Relaxed surfaces of Zr3Al2O (P4132)

Miller indices refer to the conventional cell with roughly a = 7.4 Å. A slab's termination, or an adsorbate's site, needn't be the most stable one. Unless it was free, the lattice is the bulk crystal's, which may come from another functional.

A (111) slab with Al2O2 beyond the crystal's formula (24 Al, 13 O and 33 Zr atoms), relaxed in r2SCAN:
70
Lattice="10.4202 0 0 5.2101 9.0241 0 0 0 27.762" pbc="T T F"
O 0 0 7.955
Al 10.42 6.016 8.045
Al 9.53 3.451 8.472
Al 13.087 6.528 8.472
Al 8.644 8.07 8.472
Zr 8.656 0.458 8.975
Zr 1.279 1.299 8.975
Zr 5.696 7.267 8.975
O 6.572 0.889 9.599
O 2.694 2.888 9.599
O 6.364 5.247 9.599
Zr 4.486 1.443 9.719
Zr 6.928 3.163 9.719
Zr 4.217 4.418 9.719
Zr 11.676 4.636 10.193
Zr 8.597 5.619 10.193
Zr 10.987 7.793 10.193
Al 9.663 2.55 10.934
Al 13.801 7.094 10.934
Al 7.797 8.405 10.934
Al 0 0 11.376
O 10.42 6.016 11.678
Zr 7.403 0.804 11.777
Zr 2.205 2.211 11.777
Zr 6.023 6.009 11.777
Al 5.21 3.008 12.187
Al 4.47 0.436 12.589
Al 7.808 3.653 12.589
Al 3.352 4.935 12.589
Zr 10.839 4.272 13.163
Zr 8.701 6.525 13.163
Zr 11.721 7.251 13.163
Zr 1.77 0 13.881
O 7.809 0 13.881
Zr 9.535 1.533 13.881
O 1.306 2.261 13.881
O 6.516 6.763 13.881
Zr 4.325 7.491 13.881
Zr 6.511 1.773 14.599
Zr 3.491 2.499 14.599
Zr 5.629 4.752 14.599
Al 8.562 4.089 15.173
Al 13.018 5.371 15.173
Al 9.68 8.589 15.173
Al 10.42 6.016 15.576
Zr 11.233 3.015 15.985
Zr 7.415 6.813 15.985
Zr 12.613 8.22 15.985
O 5.21 3.008 16.084
Al 0 0 16.386
Al 2.587 0.619 16.828
Al 8.591 1.931 16.828
Al 4.453 6.475 16.828
Zr 5.777 1.231 17.569
Zr 3.387 3.405 17.569
Zr 6.466 4.388 17.569
Zr 9.427 4.606 18.043
Zr 12.138 5.861 18.043
Zr 9.696 7.581 18.043
O 11.574 3.777 18.163
O 7.904 6.136 18.163
O 11.782 8.135 18.163
Zr 10.906 1.757 18.787
Zr 6.489 7.725 18.787
Zr 13.866 8.566 18.787
Al 3.434 0.954 19.29
Al 7.877 2.497 19.29
Al 4.32 5.573 19.29
Al 5.21 3.008 19.717
O 0 0 19.807

A (111) slab with Zr3O3 beyond the crystal's formula (24 Al, 15 O and 39 Zr atoms), relaxed in r2SCAN:
78
Lattice="10.4202 0 0 5.2101 9.0241 0 0 0 27.762" pbc="T T F"
Zr 4.267 1.583 7.586
Zr 6.916 2.903 7.586
Zr 4.448 4.538 7.586
O 6.269 0.821 7.676
O 2.787 3.185 7.676
O 6.575 5.018 7.676
Zr 11.772 4.831 8.269
Zr 8.718 5.438 8.269
Zr 10.771 7.779 8.269
Al 9.622 2.619 8.756
Al 13.761 7.024 8.756
Al 7.877 8.406 8.756
Al 0 0 9.284
Zr 7.435 0.692 9.586
Zr 2.092 2.239 9.586
O 10.42 6.016 9.648
Zr 6.103 6.093 9.586
Al 5.21 3.008 10.082
Al 4.415 0.453 10.494
Al 7.82 3.597 10.494
Al 3.395 4.974 10.494
Zr 10.841 4.269 11.063
Zr 8.697 6.526 11.063
Zr 11.723 7.254 11.063
Zr 1.76 -0.001 11.746
Zr 9.541 1.525 11.746
O 11.724 2.264 11.745
O 6.519 6.763 11.745
Zr 4.329 7.5 11.746
O 13.017 9.021 11.745
Zr 6.509 1.764 12.439
Zr 3.483 2.505 12.439
Zr 5.638 4.755 12.439
Al 8.576 4.076 13.06
Al 13.022 5.389 13.06
Al 9.662 8.583 13.06
Al 10.42 6.016 13.502
O 5.21 3.008 13.881
Zr 11.262 3.008 13.881
Zr 7.394 6.791 13.881
Zr 12.604 8.249 13.881
Al 0 0 14.26
Al 2.602 0.627 14.702
Al 8.576 1.94 14.702
Al 4.452 6.457 14.702
Zr 5.638 1.261 15.323
Zr 3.483 3.511 15.323
Zr 6.509 4.252 15.323
O 11.724 3.752 16.017
Zr 9.541 4.491 16.016
O 7.807 6.019 16.017
Zr 12.18 6.017 16.016
Zr 9.539 7.54 16.016
O 11.729 8.278 16.017
Zr 10.841 1.747 16.699
Zr 6.513 7.787 16.699
Zr 13.907 8.515 16.699
Al 3.395 1.042 17.268
Al 7.82 2.419 17.268
Al 4.415 5.563 17.268
Al 5.21 3.008 17.68
O 0 0 18.115
Zr 12.512 3.777 18.176
Zr 7.435 5.324 18.176
Zr 11.313 8.947 18.176
Al 10.42 6.016 18.478
Al 9.622 3.397 19.006
Al 13.087 6.635 19.006
Al 8.551 8.017 19.006
Zr 8.718 0.578 19.493
Zr 1.351 1.185 19.493
Zr 5.561 7.261 19.493
O 6.575 0.998 20.086
O 2.787 2.831 20.086
O 6.269 5.195 20.086
Zr 4.448 1.479 20.176
Zr 6.916 3.113 20.176
Zr 4.267 4.433 20.176

A (111) slab (22 Al, 11 O and 33 Zr atoms), relaxed in r2SCAN:
66
Lattice="10.4202 0 0 5.2101 9.0241 0 0 0 26.0846" pbc="T T F"
Al 9.538 3.242 7.638
Al 13.264 6.64 7.638
Al 8.459 8.167 7.638
Zr 8.534 0.44 8.172
Zr 1.324 1.414 8.172
Zr 5.772 7.17 8.172
O 6.55 0.874 8.752
O 2.692 2.914 8.752
O 6.388 5.235 8.752
Zr 4.476 1.448 8.922
Zr 6.928 3.153 8.922
Zr 4.226 4.424 8.922
Zr 11.665 4.669 9.307
Zr 8.631 5.612 9.307
Zr 10.964 7.767 9.307
Al 9.665 2.535 10.121
Al 13.813 7.103 10.121
Al 7.783 8.411 10.121
Al 0 0 10.493
O 10.42 6.016 10.758
Zr 7.383 0.785 10.956
Zr 2.198 2.238 10.956
Zr 6.049 6.002 10.956
Al 5.21 3.008 11.37
Al 4.462 0.428 11.748
Al 7.818 3.65 11.748
Al 3.35 4.946 11.748
Zr 10.831 4.28 12.293
Zr 8.711 6.529 12.293
Zr 11.719 7.24 12.293
Zr 1.776 0 13.042
O 7.807 0 13.042
Zr 9.532 1.538 13.042
O 1.306 2.263 13.042
O 6.517 6.761 13.042
Zr 4.322 7.486 13.042
Zr 6.509 1.784 13.791
Zr 3.501 2.495 13.791
Zr 5.62 4.745 13.791
Al 8.56 4.078 14.337
Al 13.028 5.374 14.337
Al 9.672 8.596 14.337
Al 10.42 6.016 14.714
Zr 11.259 3.022 15.128
Zr 7.408 6.786 15.128
Zr 12.593 8.24 15.128
O 5.21 3.008 15.327
Al 0 0 15.592
Al 2.572 0.614 15.963
Al 8.603 1.921 15.963
Al 4.455 6.49 15.963
Zr 5.754 1.257 16.778
Zr 3.421 3.413 16.778
Zr 6.455 4.355 16.778
Zr 9.436 4.6 17.163
Zr 12.138 5.871 17.163
Zr 9.686 7.577 17.163
O 11.598 3.789 17.333
O 7.902 6.11 17.333
O 11.76 8.15 17.333
Zr 10.982 1.854 17.913
Zr 6.534 7.61 17.913
Zr 13.744 8.584 17.913
Al 3.248 0.857 18.447
Al 8.053 2.385 18.447
Al 4.328 5.782 18.447

A (111) slab with Al2Zr2O2 beyond the crystal's formula (24 Al, 13 O and 35 Zr atoms), relaxed in r2SCAN:
72
Lattice="10.4202 0 0 5.2101 9.0241 0 0 0 27.762" pbc="T T F"
Zr 12.599 3.791 7.679
O 15.572 8.947 7.923
Al 10.545 5.913 7.965
Al 9.694 3.438 8.416
Al 13.082 6.504 8.44
Al 8.647 8.049 8.452
Zr 1.212 1.22 8.906
Zr 8.618 0.396 8.961
Zr 5.721 7.238 8.975
O 6.543 0.921 9.577
Zr 4.42 1.492 9.618
O 2.597 2.952 9.615
O 6.41 5.226 9.589
Zr 6.972 3.126 9.671
Zr 4.277 4.491 9.758
Zr 8.618 5.632 10.161
Zr 10.969 7.822 10.169
Zr 11.684 4.748 10.385
Al 9.657 2.552 10.928
Al 13.792 7.098 10.936
Al 7.807 8.413 10.923
Al -0.001 -0.001 11.381
O 10.354 6.055 11.703
Zr 7.406 0.8 11.764
Zr 2.191 2.231 11.753
Zr 6.042 6.015 11.774
Al 5.209 3.01 12.163
Al 4.466 0.452 12.561
Al 7.816 3.652 12.581
Al 3.352 4.949 12.621
Zr 10.841 4.266 13.21
Zr 8.698 6.525 13.171
Zr 11.708 7.262 13.16
Zr 1.773 0.003 13.869
Zr 9.535 1.534 13.881
O 1.31 2.254 13.873
O 6.509 6.774 13.881
Zr 14.741 7.489 13.893
O 13.024 9.017 13.889
Zr 6.515 1.768 14.552
Zr 3.487 2.516 14.602
Zr 5.63 4.754 14.591
Al 9.668 8.596 15.141
Al 8.559 4.081 15.181
Al 13.005 5.382 15.201
Al 10.419 6.018 15.599
Zr 11.235 3.01 15.998
Zr 7.4 6.799 15.988
Zr 12.602 8.242 16.009
O 5.209 3.085 16.059
Al 0.001 0 16.381
Al 2.587 0.629 16.826
Al 8.592 1.937 16.834
Al 4.441 6.47 16.839
Zr 5.677 1.28 17.377
Zr 3.372 3.435 17.593
Zr 6.444 4.377 17.602
Zr 9.602 7.566 18.004
Zr 9.437 4.549 18.091
Zr 12.128 5.942 18.144
O 11.775 8.251 18.147
O 11.562 3.818 18.185
O 7.9 6.086 18.173
Zr 10.978 1.759 18.801
Zr 6.502 7.688 18.787
Zr 13.968 8.585 18.856
Al 3.457 0.947 19.323
Al 7.806 2.348 19.346
Al 4.336 5.56 19.31
O 0.096 0.012 19.839
Al 5.237 2.848 19.797
Zr 6.048 0.009 20.083

A (111) slab with ZrO3 beyond the crystal's formula (24 Al, 15 O and 37 Zr atoms), relaxed in r2SCAN:
76
Lattice="10.4202 0 0 5.2101 9.0241 0 0 0 27.762" pbc="T T F"
O 6.135 0.525 7.667
Zr 4.359 1.568 7.658
O 2.831 3.169 7.686
Zr 4.633 4.491 7.726
O 6.553 5.201 7.742
Zr 11.793 4.76 8.247
Zr 8.582 5.251 8.25
Zr 10.645 7.65 8.269
Al 13.712 6.982 8.73
Al 7.86 8.446 8.776
Al 9.684 2.593 8.858
Al 10.39 0.015 9.278
Zr 7.342 0.802 9.378
Zr 2.141 2.247 9.612
O 10.391 5.925 9.625
Zr 6.058 6.187 9.63
Al 5.201 2.98 10.122
Al 4.402 0.445 10.512
Al 3.383 4.977 10.52
Al 7.832 3.61 10.562
Zr 8.686 6.516 11.033
Zr 11.717 7.289 11.031
Zr 10.852 4.267 11.087
O 7.799 0.022 11.652
Zr 1.74 0.007 11.759
Zr 9.524 1.52 11.757
O 11.717 2.264 11.768
O 6.502 6.781 11.767
Zr 14.718 7.513 11.751
Zr 6.494 1.762 12.404
Zr 5.629 4.764 12.446
Zr 3.474 2.506 12.464
Al 8.58 4.091 13.067
Al 13.009 5.401 13.061
Al 9.661 8.592 13.065
Al 10.418 6.041 13.495
O 5.214 3.001 13.881
Zr 11.256 3.012 13.894
Zr 7.394 6.798 13.868
Zr 12.591 8.271 13.881
Al 10.4 0.015 14.267
Al 2.587 0.631 14.695
Al 8.569 1.946 14.697
Al 4.448 6.475 14.701
Zr 3.48 3.523 15.316
Zr 6.513 4.261 15.298
Zr 5.647 1.273 15.358
O 11.717 3.776 15.996
Zr 9.544 4.513 16.003
O 7.811 6.025 15.994
Zr 12.185 6.051 16.011
Zr 9.552 7.552 16.005
O 11.712 8.297 16.11
Zr 10.854 1.752 16.729
Zr 6.509 7.776 16.675
Zr 13.88 8.537 16.731
Al 3.378 1.038 17.2
Al 7.834 2.426 17.25
Al 4.418 5.575 17.242
Al 5.239 3.002 17.64
Zr 12.453 3.863 18.132
O 5.304 9.004 18.137
Zr 7.404 5.285 18.15
Zr 6.055 0.058 18.384
Al 10.423 6.05 18.484
Al 8.542 7.951 18.904
Al 9.596 3.432 18.986
Al 13.148 6.656 19.032
Zr 8.892 0.622 19.493
Zr 1.582 1.209 19.512
Zr 5.611 7.207 19.515
O 2.639 2.942 20.02
Zr 4.214 4.25 20.036
O 6.898 0.966 20.095
Zr 6.883 3.025 20.104
O 6.26 5.149 20.076

A (111) slab with Al2 beyond the crystal's formula (24 Al, 11 O and 33 Zr atoms), relaxed in r2SCAN:
68
Lattice="10.4202 0 0 5.2101 9.0241 0 0 0 26.9838" pbc="T T F"
Al 0 0 7.636
Al 2.76 0.586 8.02
Al 8.533 2.097 8.02
Al 4.338 6.341 8.02
Zr 5.711 1.157 8.593
Zr 3.357 3.5 8.593
Zr 6.563 4.367 8.593
O 11.79 3.879 9.226
O 7.884 5.898 9.226
O 11.586 8.271 9.226
Zr 9.713 4.449 9.37
Zr 12.131 6.188 9.37
Zr 9.416 7.412 9.37
Zr 10.972 1.756 9.793
Zr 6.455 7.668 9.793
Zr 13.833 8.624 9.793
Al 3.364 1.078 10.536
Al 7.804 2.375 10.536
Al 4.462 5.571 10.536
Al 5.21 3.008 10.908
O 0 0 11.294
Zr 12.618 3.81 11.396
Zr 7.41 5.215 11.396
Zr 11.232 9.023 11.396
Al 10.42 6.016 11.808
Al 9.673 3.439 12.202
Al 13.025 6.658 12.202
Al 8.562 7.951 12.202
Zr 8.702 0.51 12.771
Zr 1.301 1.233 12.771
Zr 5.628 7.281 12.771
O 6.512 0.752 13.492
Zr 4.327 1.479 13.492
O 2.605 3.008 13.492
Zr 6.976 3.008 13.492
Zr 4.327 4.537 13.492
O 6.512 5.264 13.492
Zr 11.721 4.783 14.213
Zr 8.702 5.506 14.213
Zr 10.838 7.759 14.213
Al 9.673 2.577 14.782
Al 13.772 7.089 14.782
Al 7.815 8.382 14.782
Al 0 0 15.175
Zr 7.41 0.801 15.588
Zr 2.198 2.206 15.588
Zr 6.022 6.017 15.588
O 10.42 6.016 15.69
Al 5.21 3.008 16.076
Al 4.462 0.445 16.448
Al 7.804 3.642 16.448
Al 3.364 4.938 16.448
Zr 10.972 4.26 17.191
Zr 8.623 6.417 17.191
Zr 11.665 7.372 17.191
Zr 9.713 1.567 17.614
Zr 14.626 7.628 17.614
Zr 6.921 8.852 17.614
O 7.884 0.118 17.758
O 1.37 2.137 17.758
O 6.376 6.769 17.758
Zr 6.563 1.649 18.391
Zr 3.357 2.516 18.391
Zr 5.711 4.859 18.391
Al 8.533 3.919 18.964
Al 13.18 5.43 18.964
Al 9.548 8.699 18.964
Al 10.42 6.016 19.347

A (111) slab with Zr7O7 beyond the crystal's formula (34 Al, 24 O and 58 Zr atoms), relaxed in r2SCAN:
116
Lattice="10.4202 0 0 0 18.0482 0 0 0 27.762" pbc="T T F"
O 0.264 0.239 7.904
Al 2.545 2.472 8.554
Zr 9.958 1.709 9.004
Zr 1.837 17.757 8.985
O 9.102 3.791 9.499
O 3.952 17.196 9.547
Zr 0.913 4.503 9.674
Zr 6.019 13.461 9.713
Zr 8.792 5.949 9.772
Zr 0.916 7.519 9.761
O 9.341 8.163 9.779
O 3.865 12.9 9.773
O 7.571 14.881 9.772
Zr 3.498 14.985 9.805
Zr 5.986 16.477 9.757
O 2.449 5.951 9.884
Zr 4.668 1.251 10.252
Zr 6.963 3.5 10.344
Zr 3.87 4.256 10.356
Zr 10.04 10.267 10.39
Zr 1.706 12.55 10.368
Zr 9.074 13.216 10.368
Al 7.757 0.643 10.83
Al 0.806 15.436 10.834
Al 6.031 6.405 10.862
Al 2.549 9.64 10.931
Al 7.081 10.994 10.888
Al 1.788 1.926 10.98
Al 5.217 9.033 11.419
Al 0.005 18.045 11.399
O 5.197 2.987 11.715
Zr 3.147 6.848 11.745
Zr 8.211 8.291 11.688
Zr 4.316 11.938 11.732
Zr 8.294 15.805 11.662
Zr 9.525 3.027 11.769
O 0 12.03 11.762
Zr 3.061 17.286 11.788
Al 10.413 6.004 12.204
Al 5.196 15.029 12.198
Al 5.986 17.601 12.53
Al 1.844 4.062 12.628
Al 7.814 5.398 12.562
Al 0.786 8.579 12.632
Al 7.027 13.06 12.594
Al 2.582 14.425 12.607
Zr 3.887 1.789 13.182
Zr 6.907 2.481 13.169
Zr 4.791 4.752 13.164
Zr 9.107 10.794 13.175
Zr 1.718 11.521 13.205
Zr 10.007 13.793 13.161
O 7.835 9.012 13.84
O 9.105 15.774 13.838
Zr 8.651 18.037 13.841
O 2.625 0.012 13.922
Zr 0.875 1.533 13.903
O 9.107 2.258 13.875
O 3.897 6.766 13.887
Zr 6.085 7.491 13.859
Zr 3.441 9.036 13.921
Zr 6.088 10.536 13.89
O 3.895 11.298 13.924
Zr 0.878 16.536 13.872
Zr 10.001 4.273 14.598
Zr 1.697 6.543 14.593
Zr 9.097 7.235 14.58
Zr 4.797 13.279 14.601
Zr 6.928 15.551 14.557
Zr 3.897 16.279 14.588
Al 5.996 0.445 15.13
Al 7.054 4.962 15.134
Al 2.603 3.627 15.2
Al 0.776 9.472 15.233
Al 7.792 12.648 15.155
Al 1.817 14.013 15.168
Al 5.203 3.02 15.558
Al 10.407 12.043 15.564
Zr 8.357 2.176 16.017
Zr 4.315 5.997 15.993
O 10.407 6.037 16.047
Zr 8.271 9.787 15.974
O 5.21 15.042 16
Zr 9.526 15.134 16.03
Zr 3.001 0.733 16.074
Zr 3.084 11.268 16.1
Al 0.007 18.039 16.343
Al 5.215 9.028 16.363
Al 6.998 7.098 16.782
Al 7.759 17.433 16.831
Al 0.821 2.619 16.9
Al 2.547 8.381 16.932
Al 6.016 11.637 16.928
Al 1.871 16.079 16.874
Zr 9.08 4.768 17.406
Zr 1.753 5.524 17.418
Zr 3.864 13.856 17.394
Zr 6.916 14.522 17.394
Zr 4.83 16.805 17.372
Zr 9.878 7.773 17.51
O 7.659 3.073 17.878
O 4.13 0.861 17.983
Zr 6.126 1.505 18.001
Zr 3.582 3.075 17.99
Zr 0.776 10.596 18.005
Zr 8.708 12.088 17.957
O 2.361 12.192 17.99
Zr 0.809 13.611 18.049
O 9.075 14.172 17.989
Zr 6.123 4.521 18.088
O 9.162 9.876 18.215
O 3.892 5.233 18.263
Zr 4.748 7.315 18.758
Zr 7.047 9.315 18.777
Al 7.755 6.553 19.208
O 5.474 8.785 19.858
